Relaxed structures from a DFT study of cyclo[C(CH2CH3)(SiI2)CHCHCHCH] adsorbed on Ni/Si-terminated NiSi(111)

They can include metastable forms and reference structures, such as a clean host or a free molecule. Learned potentials proposed many of the starting structures, and made any amorphous part.

A slab (C7H9I2Ni56Si65), relaxed in rev-vdW-DF2 with the first 68 atoms held:
139
Lattice="12.7812 0 0 -2.3901 12.0786 0 0 0 27.5" pbc="T T F"
Si 12.391 1.375 6
Si 5.402 4.395 6
Si 11.195 7.415 6
Si 4.207 10.434 6
Ni 7.761 0.351 6.214
Ni 0.773 3.371 6.214
Ni 6.566 6.391 6.214
Ni -0.422 9.41 6.214
Si 2.795 2.331 6.349
Si 8.588 5.351 6.349
Si 1.6 8.37 6.349
Si 7.393 11.39 6.349
Si 8.068 2.721 6.425
Si 1.08 5.741 6.425
Si 6.873 8.76 6.425
Si -0.115 11.78 6.425
Ni 10.09 1.681 6.56
Ni 3.102 4.701 6.56
Ni 8.895 7.721 6.56
Ni 1.907 10.74 6.56
Si 5.46 0.657 6.774
Si 11.253 3.677 6.774
Si 4.265 6.697 6.774
Si 10.058 9.716 6.774
Ni 4.741 2.824 7.511
Ni 10.534 5.844 7.511
Ni 3.546 8.863 7.511
Ni 9.339 11.883 7.511
Ni 1.213 1.257 7.78
Ni 7.007 4.277 7.78
Ni 0.018 7.296 7.78
Ni 5.811 10.316 7.78
Si 7.483 0.404 8.517
Si 0.494 3.424 8.517
Si 6.288 6.443 8.517
Si -0.701 9.463 8.517
Ni 8.646 2.4 8.731
Ni 1.658 5.42 8.731
Ni 7.451 8.439 8.731
Ni 0.463 11.459 8.731
Si 10.668 1.36 8.866
Si 3.16 1.75 8.942
Si 3.68 4.379 8.866
Si 8.953 4.77 8.942
Si 9.473 7.399 8.866
Si 1.965 7.789 8.942
Si 2.485 10.419 8.866
Si 7.758 10.809 8.942
Ni 5.182 0.71 9.077
Ni 10.975 3.73 9.077
Ni 3.987 6.749 9.077
Ni 9.78 9.769 9.077
Si 6.345 2.706 9.291
Si -0.643 5.725 9.291
Si 5.15 8.745 9.291
Si -1.838 11.765 9.291
Ni -0.167 1.853 10.028
Ni 5.627 4.873 10.028
Ni -1.362 7.892 10.028
Ni 4.432 10.912 10.028
Ni 9.087 0.286 10.296
Ni 2.099 3.305 10.296
Ni 7.892 6.325 10.296
Ni 0.903 9.345 10.296
Si 8.368 2.453 11.033
Si 1.38 5.472 11.033
Si 7.173 8.492 11.033
Si 0.185 11.512 11.033
Ni 3.733 1.419 11.233
Ni 9.504 4.47 11.271
Ni 2.549 7.476 11.254
Ni 8.323 10.501 11.253
Si 5.747 0.357 11.39
Si 11.523 3.396 11.413
Si 4.05 3.776 11.447
Si 4.551 6.405 11.405
Si 10.348 9.435 11.414
Si 11.019 0.798 11.468
Si 9.825 6.828 11.473
Si 2.86 9.814 11.466
Ni 6.064 2.721 11.581
Ni -0.938 5.771 11.588
Ni 4.889 8.764 11.578
Ni -2.133 11.803 11.582
Si 1.445 1.718 11.785
Si 7.218 4.747 11.778
Si 0.264 7.754 11.787
Si 6.03 10.781 11.764
Ni 0.685 3.886 12.523
Ni -0.473 9.925 12.532
Ni 7.669 0.911 12.584
Ni 6.442 6.963 12.645
Ni 2.904 5.266 12.803
Ni 8.732 8.393 12.826
Ni 9.94 2.38 12.854
Ni 1.764 11.326 12.851
Si 3.385 1.294 13.633
Si 7.982 10.423 13.649
Ni 11.494 0.432 13.693
Ni 4.485 3.404 13.67
Si 9.148 4.43 13.687
Ni 10.282 6.502 13.704
Si 2.296 7.333 13.664
Ni 3.417 9.404 13.686
Si -0.573 5.334 13.945
Si 4.822 5.744 13.893
Si -1.755 11.352 13.941
Si 3.645 11.934 13.947
Ni 1.031 1.556 13.971
Si 6.444 2.369 13.974
Si 11.902 2.826 14.032
Ni 6.807 4.637 13.956
Ni -0.114 7.604 13.976
Si 10.725 8.845 14.001
Ni 5.609 10.794 13.982
Si 9.315 0.601 14.191
Si 2.271 3.471 14.229
Si 5.529 8.489 14.156
Si 1.17 9.491 14.2
Si 8.057 6.669 14.281
C 7.521 7.334 16.03
C 6.131 8.044 16.01
Si 5.387 10.771 16.159
H 5.334 7.377 16.377
H 9.524 8.265 16.582
C 8.439 8.392 16.552
H 7.524 6.448 16.694
I 8.993 1.017 16.886
C 6.288 9.264 16.987
C 7.783 9.476 16.998
I 3.137 11.116 17.293
H 8.262 10.359 17.424
H 4.687 8.72 18.35
C 5.774 8.896 18.401
H 6.238 7.928 18.665
H 5.642 10.899 19.27
C 6.087 9.918 19.492
H 7.171 10.055 19.618
H 5.68 9.584 20.457

A slab (C7H9I2Ni56Si65), relaxed in rev-vdW-DF2 with the first 68 atoms held:
139
Lattice="12.7812 0 0 -2.3901 12.0786 0 0 0 27.5" pbc="T T F"
Si 12.391 1.375 6
Si 5.402 4.395 6
Si 11.195 7.415 6
Si 4.207 10.434 6
Ni 7.761 0.351 6.214
Ni 0.773 3.371 6.214
Ni 6.566 6.391 6.214
Ni -0.422 9.41 6.214
Si 2.795 2.331 6.349
Si 8.588 5.351 6.349
Si 1.6 8.37 6.349
Si 7.393 11.39 6.349
Si 8.068 2.721 6.425
Si 1.08 5.741 6.425
Si 6.873 8.76 6.425
Si -0.115 11.78 6.425
Ni 10.09 1.681 6.56
Ni 3.102 4.701 6.56
Ni 8.895 7.721 6.56
Ni 1.907 10.74 6.56
Si 5.46 0.657 6.774
Si 11.253 3.677 6.774
Si 4.265 6.697 6.774
Si 10.058 9.716 6.774
Ni 4.741 2.824 7.511
Ni 10.534 5.844 7.511
Ni 3.546 8.863 7.511
Ni 9.339 11.883 7.511
Ni 1.213 1.257 7.78
Ni 7.007 4.277 7.78
Ni 0.018 7.296 7.78
Ni 5.811 10.316 7.78
Si 7.483 0.404 8.517
Si 0.494 3.424 8.517
Si 6.288 6.443 8.517
Si -0.701 9.463 8.517
Ni 8.646 2.4 8.731
Ni 1.658 5.42 8.731
Ni 7.451 8.439 8.731
Ni 0.463 11.459 8.731
Si 10.668 1.36 8.866
Si 3.16 1.75 8.942
Si 3.68 4.379 8.866
Si 8.953 4.77 8.942
Si 9.473 7.399 8.866
Si 1.965 7.789 8.942
Si 2.485 10.419 8.866
Si 7.758 10.809 8.942
Ni 5.182 0.71 9.077
Ni 10.975 3.73 9.077
Ni 3.987 6.749 9.077
Ni 9.78 9.769 9.077
Si 6.345 2.706 9.291
Si -0.643 5.725 9.291
Si 5.15 8.745 9.291
Si -1.838 11.765 9.291
Ni -0.167 1.853 10.028
Ni 5.627 4.873 10.028
Ni -1.362 7.892 10.028
Ni 4.432 10.912 10.028
Ni 9.087 0.286 10.296
Ni 2.099 3.305 10.296
Ni 7.892 6.325 10.296
Ni 0.903 9.345 10.296
Si 8.368 2.453 11.033
Si 1.38 5.472 11.033
Si 7.173 8.492 11.033
Si 0.185 11.512 11.033
Ni 3.725 1.42 11.233
Ni 9.511 4.476 11.281
Ni 2.537 7.473 11.263
Ni 8.313 10.529 11.286
Si 5.73 0.338 11.403
Si 11.039 0.791 11.443
Si 11.535 3.395 11.407
Si 4.551 6.404 11.422
Si 9.835 6.843 11.403
Si 10.329 9.434 11.448
Si 4.044 3.781 11.456
Si 2.858 9.809 11.504
Ni 6.055 2.708 11.575
Ni -0.923 5.76 11.555
Ni 4.887 8.749 11.577
Ni -2.124 11.785 11.565
Si 1.44 1.718 11.789
Si 7.21 4.733 11.776
Si 0.246 7.769 11.819
Si 6.021 10.763 11.755
Ni 0.699 3.89 12.53
Ni 7.666 0.895 12.559
Ni 6.464 6.938 12.645
Ni -0.51 9.946 12.589
Ni 9.943 2.355 12.805
Ni 2.91 5.285 12.83
Ni 8.705 8.386 12.757
Ni 1.767 11.346 12.877
Ni 10.327 6.376 13.546
Ni 11.52 0.423 13.65
Si 3.382 1.314 13.634
Ni 4.494 3.421 13.675
Si 9.147 4.349 13.68
Si 2.21 7.324 13.662
Ni 3.446 9.356 13.711
Si -0.468 5.381 13.906
Si 4.853 5.765 13.913
Si -1.734 11.379 13.899
Ni 1.028 1.592 13.975
Si 6.444 2.361 13.973
Si 11.881 2.826 14.011
Ni 6.826 4.632 13.973
Ni -0.225 7.678 14.012
Si 8.072 10.361 14.031
Ni 5.598 10.805 13.966
Si 3.661 11.942 13.977
Si 9.331 0.578 14.111
Si 2.285 3.487 14.245
Si 8.169 6.603 14.204
Si 5.82 8.554 14.163
Si 1.18 9.494 14.189
Si 10.384 8.546 14.379
C 8.059 7.526 15.872
C 6.678 8.245 15.967
C 9.165 8.646 15.962
C 8.344 9.942 15.955
Si 5.667 10.831 16.156
H 8.877 10.795 16.402
H 5.953 7.648 16.547
I 8.943 1.232 16.741
H 8.189 6.806 16.697
C 7.028 9.583 16.683
H 9.757 8.532 16.886
I 3.677 10.57 17.653
C 7.185 9.334 18.198
H 7.897 8.5 18.327
H 6.218 8.969 18.586
H 8.581 10.961 18.651
C 7.651 10.519 19.04
H 6.893 11.313 19.083
H 7.844 10.195 20.073

A slab (C7H9I2Ni56Si65), relaxed in rev-vdW-DF2 with the first 68 atoms held:
139
Lattice="12.7812 0 0 -2.3901 12.0786 0 0 0 27.5" pbc="T T F"
Si 12.391 1.375 6
Si 5.402 4.395 6
Si 11.195 7.415 6
Si 4.207 10.434 6
Ni 7.761 0.351 6.214
Ni 0.773 3.371 6.214
Ni 6.566 6.391 6.214
Ni -0.422 9.41 6.214
Si 2.795 2.331 6.349
Si 8.588 5.351 6.349
Si 1.6 8.37 6.349
Si 7.393 11.39 6.349
Si 8.068 2.721 6.425
Si 1.08 5.741 6.425
Si 6.873 8.76 6.425
Si -0.115 11.78 6.425
Ni 10.09 1.681 6.56
Ni 3.102 4.701 6.56
Ni 8.895 7.721 6.56
Ni 1.907 10.74 6.56
Si 5.46 0.657 6.774
Si 11.253 3.677 6.774
Si 4.265 6.697 6.774
Si 10.058 9.716 6.774
Ni 4.741 2.824 7.511
Ni 10.534 5.844 7.511
Ni 3.546 8.863 7.511
Ni 9.339 11.883 7.511
Ni 1.213 1.257 7.78
Ni 7.007 4.277 7.78
Ni 0.018 7.296 7.78
Ni 5.811 10.316 7.78
Si 7.483 0.404 8.517
Si 0.494 3.424 8.517
Si 6.288 6.443 8.517
Si -0.701 9.463 8.517
Ni 8.646 2.4 8.731
Ni 1.658 5.42 8.731
Ni 7.451 8.439 8.731
Ni 0.463 11.459 8.731
Si 10.668 1.36 8.866
Si 3.16 1.75 8.942
Si 3.68 4.379 8.866
Si 8.953 4.77 8.942
Si 9.473 7.399 8.866
Si 1.965 7.789 8.942
Si 2.485 10.419 8.866
Si 7.758 10.809 8.942
Ni 5.182 0.71 9.077
Ni 10.975 3.73 9.077
Ni 3.987 6.749 9.077
Ni 9.78 9.769 9.077
Si 6.345 2.706 9.291
Si -0.643 5.725 9.291
Si 5.15 8.745 9.291
Si -1.838 11.765 9.291
Ni -0.167 1.853 10.028
Ni 5.627 4.873 10.028
Ni -1.362 7.892 10.028
Ni 4.432 10.912 10.028
Ni 9.087 0.286 10.296
Ni 2.099 3.305 10.296
Ni 7.892 6.325 10.296
Ni 0.903 9.345 10.296
Si 8.368 2.453 11.033
Si 1.38 5.472 11.033
Si 7.173 8.492 11.033
Si 0.185 11.512 11.033
Ni 3.736 1.42 11.232
Ni 9.516 4.436 11.226
Ni 8.342 10.505 11.215
Ni 2.529 7.476 11.254
Si 5.745 0.359 11.442
Si 11.524 3.374 11.424
Si 4.53 6.399 11.417
Si 10.346 9.43 11.406
Si 2.826 9.854 11.446
Si 11.019 0.786 11.493
Ni 6.046 2.718 11.535
Si 4.032 3.782 11.48
Si 9.823 6.812 11.479
Ni -0.941 5.755 11.572
Ni 4.87 8.799 11.601
Ni -2.136 11.812 11.588
Si 6.064 10.774 11.734
Si 1.454 1.722 11.793
Si 7.226 4.744 11.765
Si 0.229 7.768 11.797
Ni 6.483 6.915 12.515
Ni -0.504 9.955 12.537
Ni 0.685 3.901 12.55
Ni 7.628 0.876 12.705
Ni 8.751 8.391 12.819
Ni 9.902 2.326 12.873
Ni 2.938 5.309 12.855
Ni 1.792 11.381 12.913
Si 3.437 1.339 13.642
Si 9.188 4.416 13.613
Si 2.142 7.336 13.649
Ni 3.246 9.431 13.638
Si 8.015 10.424 13.626
Ni 11.43 0.45 13.743
Ni 4.573 3.439 13.707
Ni 10.299 6.512 13.713
Si 6.683 2.556 13.864
Si -0.558 5.359 13.94
Si 5.086 8.199 13.904
Ni 5.644 10.414 13.902
Ni 1.032 1.589 13.972
Si 11.867 2.817 14.011
Ni 6.861 4.769 13.955
Ni -0.18 7.642 13.993
Si 10.683 8.895 14.038
Si -1.79 11.395 13.955
Si 4.865 5.804 14.055
Si 2.317 3.482 14.226
Si 8.092 6.648 14.227
Si 1.071 9.55 14.234
Si 3.75 11.722 14.152
Si 9.194 0.503 14.334
C 6.259 0.277 16.04
C 6.428 1.77 16.095
Si 5.684 10.15 16.108
C 8.598 0.872 16.214
C 7.764 2.096 16.21
H 5.606 2.468 16.252
H 8.152 3.111 16.309
H 2.965 12 16.562
H 9.523 0.965 16.803
C 5.195 11.886 16.759
I 8.021 9.51 16.913
I 4.193 8.537 17.362
C 4.967 12.028 18.284
H 6.984 0.973 18.468
H 4.141 11.35 18.556
H 9.432 0.275 18.927
H 6.446 10.705 19.207
C 6.155 11.763 19.205
H 5.889 12.037 20.236

A slab (C7H9I2Ni56Si65), relaxed in rev-vdW-DF2 with the first 68 atoms held:
139
Lattice="12.7812 0 0 -2.3901 12.0786 0 0 0 27.5" pbc="T T F"
Si 12.391 1.375 6
Si 5.402 4.395 6
Si 11.195 7.415 6
Si 4.207 10.434 6
Ni 7.761 0.351 6.214
Ni 0.773 3.371 6.214
Ni 6.566 6.391 6.214
Ni -0.422 9.41 6.214
Si 2.795 2.331 6.349
Si 8.588 5.351 6.349
Si 1.6 8.37 6.349
Si 7.393 11.39 6.349
Si 8.068 2.721 6.425
Si 1.08 5.741 6.425
Si 6.873 8.76 6.425
Si -0.115 11.78 6.425
Ni 10.09 1.681 6.56
Ni 3.102 4.701 6.56
Ni 8.895 7.721 6.56
Ni 1.907 10.74 6.56
Si 5.46 0.657 6.774
Si 11.253 3.677 6.774
Si 4.265 6.697 6.774
Si 10.058 9.716 6.774
Ni 4.741 2.824 7.511
Ni 10.534 5.844 7.511
Ni 3.546 8.863 7.511
Ni 9.339 11.883 7.511
Ni 1.213 1.257 7.78
Ni 7.007 4.277 7.78
Ni 0.018 7.296 7.78
Ni 5.811 10.316 7.78
Si 7.483 0.404 8.517
Si 0.494 3.424 8.517
Si 6.288 6.443 8.517
Si -0.701 9.463 8.517
Ni 8.646 2.4 8.731
Ni 1.658 5.42 8.731
Ni 7.451 8.439 8.731
Ni 0.463 11.459 8.731
Si 10.668 1.36 8.866
Si 3.16 1.75 8.942
Si 3.68 4.379 8.866
Si 8.953 4.77 8.942
Si 9.473 7.399 8.866
Si 1.965 7.789 8.942
Si 2.485 10.419 8.866
Si 7.758 10.809 8.942
Ni 5.182 0.71 9.077
Ni 10.975 3.73 9.077
Ni 3.987 6.749 9.077
Ni 9.78 9.769 9.077
Si 6.345 2.706 9.291
Si -0.643 5.725 9.291
Si 5.15 8.745 9.291
Si -1.838 11.765 9.291
Ni -0.167 1.853 10.028
Ni 5.627 4.873 10.028
Ni -1.362 7.892 10.028
Ni 4.432 10.912 10.028
Ni 9.087 0.286 10.296
Ni 2.099 3.305 10.296
Ni 7.892 6.325 10.296
Ni 0.903 9.345 10.296
Si 8.368 2.453 11.033
Si 1.38 5.472 11.033
Si 7.173 8.492 11.033
Si 0.185 11.512 11.033
Ni 8.327 10.489 11.228
Ni 3.725 1.437 11.258
Ni 9.521 4.455 11.265
Ni 2.534 7.496 11.275
Si 5.751 0.377 11.411
Si 11.517 3.365 11.425
Si 4.541 6.408 11.407
Si 9.829 6.817 11.407
Si 10.315 9.428 11.392
Si 2.848 9.856 11.448
Si 11.044 0.741 11.505
Si 4.029 3.81 11.476
Ni 6.042 2.743 11.575
Ni -0.927 5.759 11.573
Ni 4.861 8.785 11.563
Ni -2.103 11.783 11.583
Si 1.436 1.719 11.771
Si 7.222 4.74 11.794
Si 0.264 7.74 11.789
Si 6.05 10.778 11.788
Ni 0.681 3.895 12.523
Ni 6.476 6.916 12.534
Ni 7.686 0.882 12.557
Ni -0.569 9.934 12.571
Ni 2.941 5.387 12.826
Ni 8.71 8.296 12.828
Ni 1.738 11.416 12.815
Ni 9.947 2.263 12.858
Ni 10.237 6.358 13.584
Si 8.048 10.356 13.646
Ni 11.635 0.339 13.747
Si 3.375 1.37 13.658
Ni 4.469 3.475 13.723
Si 9.123 4.27 13.652
Ni 3.314 9.525 13.655
Si 2.224 7.402 13.84
Si 6.403 2.329 13.938
Si -0.602 5.271 13.919
Si 5.237 8.384 13.926
Si 10.63 8.718 13.946
Ni 1.068 1.691 13.964
Si 11.873 2.785 14.041
Ni 6.796 4.603 13.987
Si 4.887 5.862 14.013
Ni -0.228 7.535 13.97
Ni 5.651 10.658 13.967
Si 3.698 11.868 14.002
Si 1.074 9.619 14.138
Si -1.357 11.51 14.14
Si 9.367 0.438 14.198
Si 2.255 3.64 14.203
Si 8.073 6.492 14.216
C -1.817 9.239 15.749
C -0.938 10.512 15.806
C -0.849 8.046 15.928
C 0.521 9.969 15.93
Si 1.882 7.435 16.159
H -1.317 7.161 16.375
H 10.093 9.27 16.421
H 1.201 10.669 16.442
I 1.418 4.877 16.705
C 0.384 8.587 16.654
H -1.205 11.16 16.657
I 3.848 7.954 17.641
C 0.176 8.789 18.171
H -0.683 9.473 18.291
H -0.911 6.936 18.599
H 1.055 9.322 18.572
H 0.819 6.878 19.015
C -0.07 7.526 18.993
H -0.307 7.789 20.034
